Relaxed crystal structures

KNa2VO4 (Pmn21), relaxed in r2SCAN:
{"group": "Pmn2_1", "cell": {"a": 8.115, "b": 5.559, "c": 5.501}, "sites": [["Na", "4b", 0.2484, 0.2982, 0.985], ["K", "2a", 0.5, 0.7632, 0.9728], ["V", "2a", 0, 0.8042, 0.0058], ["O", "4b", 0.1763, 0.6832, 0.8844], ["O", "2a", 0, 0.1101, 0.9593], ["O", "2a", 0.5, 0.2444, 0.8138]]}

RbNa2VO4 (Pmn21), relaxed in r2SCAN:
{"group": "Pmn2_1", "cell": {"a": 8.209, "b": 5.587, "c": 5.644}, "sites": [["Na", "4b", 0.2478, 0.3, 0.985], ["Rb", "2a", 0.5, 0.7672, 0.9817], ["V", "2a", 0, 0.7956, 0.0013], ["O", "4b", 0.1719, 0.6791, 0.8724], ["O", "2a", 0, 0.1019, 0.9706], ["O", "2a", 0.5, 0.2661, 0.7997]]}

RbMgVO4 (P63), relaxed in r2SCAN:
{"group": "P6_3", "cell": {"a": 5.49, "c": 9.387}, "sites": [["Rb", "2a", 0, 0, 0.25], ["V", "2b", "1/3", "2/3", 0.4458], ["Mg", "2b", "1/3", "2/3", 0.0584], ["O", "2b", "1/3", "2/3", 0.2642], ["O", "6c", 0.619, 0.6474, 0.5028]]}

Na3VO4 (P21/m), relaxed in r2SCAN:
{"group": "P2_1/m", "cell": {"a": 6.751, "b": 5.716, "c": 5.648, "beta": 100.93}, "sites": [["Na", "2e", -0.0245, 0.25, 0.7882], ["Na", "2e", 0.4748, 0.25, 0.7816], ["Na", "2e", 0.8145, 0.25, 0.2489], ["V", "2e", 0.293, 0.25, 0.2517], ["O", "2e", 0.5372, 0.25, 0.391], ["O", "2e", 0.1398, 0.25, 0.4641], ["O", "4f", 0.2439, 0.0128, 0.0617]]}
